Relaxed surfaces of AsMo2FO8 (P-421m)

Miller indices refer to the conventional cell with roughly a = 8.2 Å, c = 4.0 Å. A slab's termination, or an adsorbate's site, needn't be the most stable one. Unless it was free, the lattice is the bulk crystal's, which may come from another functional.

A (001) slab (6 As, 6 F, 12 Mo and 48 O atoms), relaxed in r2SCAN+rVV10:
72
Lattice="8.4367 0 0 0 8.4367 0 0 0 28.3012" pbc="T T F"
O 2.949 1.27 7.104
O 5.488 7.167 7.104
Mo 2.734 1.484 8.743
Mo 5.703 6.952 8.743
O 1.544 2.675 8.842
O 6.893 5.762 8.842
O 7.011 0.011 9.133
O 4.229 2.793 9.133
O 4.208 5.644 9.133
O 1.426 8.426 9.133
F 4.218 0 9.19
As 0 0 10.013
As 4.218 4.218 10.013
O 8.381 1.471 10.907
O 5.689 4.163 10.907
O 2.747 4.274 10.907
O 0.056 6.966 10.907
F 0 4.218 10.962
O 2.861 1.357 11.173
O 5.777 1.559 11.21
O 2.659 6.878 11.21
O 5.576 7.08 11.173
Mo 6.946 2.727 11.432
Mo 1.491 5.709 11.432
Mo 2.713 1.506 12.866
Mo 5.724 6.931 12.866
O 1.535 2.683 13.047
O 6.902 5.753 13.047
O 7.09 2.872 13.129
O 1.346 5.565 13.129
O 1.41 0.031 13.217
F 4.218 0 13.192
O 4.187 2.809 13.217
O 4.249 5.628 13.217
O 7.027 8.406 13.217
As 0 0 14.151
As 4.218 4.218 14.151
O 8.406 1.41 15.084
F 0 4.218 15.109
O 2.809 4.249 15.084
O 5.628 4.187 15.084
O 0.031 7.027 15.084
O 2.872 1.346 15.172
O 5.565 7.09 15.172
O 5.753 1.535 15.255
O 2.683 6.902 15.255
Mo 6.931 2.713 15.436
Mo 1.506 5.724 15.436
Mo 2.727 1.491 16.869
Mo 5.709 6.946 16.869
O 1.559 2.659 17.091
O 7.08 2.861 17.129
O 1.357 5.576 17.129
O 6.878 5.777 17.091
F 4.218 0 17.339
O 1.471 0.056 17.394
O 4.163 2.747 17.394
O 4.274 5.689 17.394
O 6.966 8.381 17.394
As 0 0 18.288
As 4.218 4.218 18.288
F 0 4.218 19.111
O 0.011 1.426 19.168
O 2.793 4.208 19.168
O 5.644 4.229 19.168
O 8.426 7.011 19.168
O 5.762 1.544 19.459
O 2.675 6.893 19.459
Mo 6.952 2.734 19.558
Mo 1.484 5.703 19.558
O 7.167 2.949 21.197
O 1.27 5.488 21.197

A (101) slab (6 As, 6 F, 12 Mo and 48 O atoms), relaxed in r2SCAN+rVV10 with the first 24 atoms held:
72
Lattice="8.4367 0 0 0 9.3168 0 0 0 26.3578" pbc="T T F"
O 5.554 3.378 11.905
O 4.18 7.942 11.909
O 2.655 3.169 11.996
O 7.101 8.084 12.007
O 0.038 3.362 12.077
O 1.563 7.881 12.109
Mo 1.495 2.051 12.344
As 0 5.031 12.284
Mo 2.724 6.898 12.746
O 1.423 5.445 13.079
F 4.218 5.42 13.115
O 7.013 5.376 13.111
F 0 0.822 13.243
O 2.795 0.865 13.247
O 5.642 0.797 13.279
Mo 6.942 8.661 13.612
Mo 5.713 4.191 14.014
As 4.218 1.211 14.074
O 5.782 7.678 14.249
O 4.256 2.88 14.281
O 6.873 3.072 14.362
O 2.883 7.474 14.351
O 8.399 7.617 14.449
O 1.336 2.864 14.453
O 8.255 3.74 6.842
O 1.403 8.695 7.199
O 2.709 5.492 8.044
O 2.518 1.528 8.307
As 8.183 3.046 8.276
O 7.186 6.315 8.364
O 8.292 1.367 8.486
Mo 1.468 0.231 8.628
O 6.713 3.326 9.198
F 4.16 3.5 9.434
O 0.995 3.699 9.405
Mo 2.619 4.582 9.429
F 0.056 8.334 9.638
O 2.846 8.388 9.561
O 5.67 8.397 9.587
Mo 6.938 6.877 9.916
As 4.24 8.733 10.405
O 5.702 5.882 10.503
O 4.34 1.129 10.557
Mo 5.835 2.346 10.557
O 2.751 5.697 10.728
O 8.402 5.875 10.836
O 1.371 1.168 10.887
O 7.048 1.297 10.978
O 2.829 4.944 15.38
O 4.184 0.366 15.522
O 5.589 5.073 15.471
O 6.969 0.545 15.63
Mo 1.617 3.896 15.801
O 0.122 5.113 15.801
O 1.483 0.359 15.855
As 0.022 6.826 15.952
Mo 2.719 8.681 16.442
F 4.275 7.224 16.72
O 1.452 7.161 16.77
O 7.064 7.17 16.797
Mo 6.838 1.659 16.929
F 8.378 2.742 16.924
O 5.213 2.543 16.953
O 2.494 2.915 17.159
Mo 5.686 6.011 17.729
O 4.073 4.874 17.872
O 2.968 9.243 17.994
As 3.965 3.195 18.082
O 6.736 4.714 18.051
O 6.927 0.75 18.314
O 5.621 6.863 19.159
O 4.036 2.502 19.516

A (001) slab (10 As, 10 F, 20 Mo and 80 O atoms), relaxed in r2SCAN+rVV10 with the first 46 atoms held:
120
Lattice="8.4367 0 0 0 8.4367 0 0 0 36.2066" pbc="T T F"
O 8.399 1.423 15.046
O 5.642 4.18 15.046
O 2.795 4.256 15.046
O 0.038 7.013 15.046
F 0 4.218 15.068
O 2.883 1.336 15.195
O 5.782 1.563 15.201
O 2.655 6.873 15.201
O 5.554 7.101 15.195
Mo 6.942 2.724 15.361
Mo 1.495 5.713 15.361
Mo 2.724 1.495 16.893
Mo 5.713 6.942 16.893
O 1.563 2.655 17.053
O 7.101 2.883 17.059
O 1.336 5.554 17.059
O 6.873 5.782 17.053
O 1.423 0.038 17.208
F 4.218 0 17.186
O 4.18 2.795 17.208
O 4.256 5.642 17.208
O 7.013 8.399 17.208
As 0 0 18.103
As 4.218 4.218 18.103
O 8.399 1.423 18.999
F 0 4.218 19.021
O 5.642 4.18 18.999
O 2.795 4.256 18.999
O 0.038 7.013 18.999
O 2.883 1.336 19.148
O 5.554 7.101 19.148
O 5.782 1.563 19.154
O 2.655 6.873 19.154
Mo 6.942 2.724 19.314
Mo 1.495 5.713 19.314
Mo 2.724 1.495 20.845
Mo 5.713 6.942 20.845
O 1.563 2.655 21.006
O 7.101 2.883 21.011
O 1.336 5.554 21.011
O 6.873 5.782 21.006
F 4.218 0 21.139
O 1.423 0.038 21.16
O 4.18 2.795 21.16
O 4.256 5.642 21.16
O 7.013 8.399 21.16
O 2.949 1.269 7.104
O 5.488 7.167 7.104
Mo 2.736 1.482 8.743
Mo 5.701 6.955 8.743
O 1.546 2.673 8.844
O 6.891 5.764 8.844
O 7.01 0.014 9.123
O 4.232 2.791 9.123
O 4.205 5.645 9.123
O 1.427 8.423 9.123
F 4.218 0 9.191
As 0 0 10.001
As 4.218 4.218 10.001
O 8.382 1.474 10.891
F 0 4.218 10.93
O 5.692 4.164 10.891
O 2.745 4.273 10.891
O 0.055 6.963 10.891
O 2.865 1.354 11.188
O 5.779 1.56 11.191
O 2.658 6.876 11.191
O 5.572 7.083 11.188
Mo 6.947 2.729 11.404
Mo 1.489 5.708 11.404
Mo 2.718 1.5 12.884
Mo 5.719 6.936 12.884
O 1.539 2.679 13.058
O 7.102 2.883 13.101
O 1.335 5.553 13.101
O 6.898 5.757 13.058
O 1.41 0.023 13.204
F 4.218 0 13.189
O 4.195 2.808 13.204
O 4.242 5.629 13.204
O 7.026 8.413 13.204
As 0 0 14.133
As 4.218 4.218 14.133
As 0 0 22.073
As 4.218 4.218 22.073
O 8.413 1.41 23.003
F 0 4.218 23.018
O 2.808 4.242 23.003
O 5.629 4.195 23.003
O 0.023 7.026 23.003
O 2.883 1.335 23.105
O 5.757 1.539 23.149
O 2.679 6.898 23.149
O 5.553 7.102 23.105
Mo 6.936 2.718 23.323
Mo 1.5 5.719 23.323
Mo 2.729 1.489 24.802
Mo 5.708 6.947 24.802
O 1.56 2.658 25.016
O 7.083 2.865 25.019
O 1.354 5.572 25.019
O 6.876 5.779 25.016
F 4.218 0 25.277
O 1.474 0.055 25.316
O 4.164 2.745 25.316
O 4.273 5.692 25.316
O 6.963 8.382 25.316
As 0 0 26.206
As 4.218 4.218 26.206
F 0 4.218 27.016
O 0.014 1.427 27.083
O 2.791 4.205 27.083
O 5.645 4.232 27.083
O 8.423 7.01 27.083
O 5.764 1.546 27.363
O 2.673 6.891 27.363
Mo 6.955 2.736 27.463
Mo 1.482 5.701 27.463
O 7.167 2.949 29.102
O 1.269 5.488 29.102
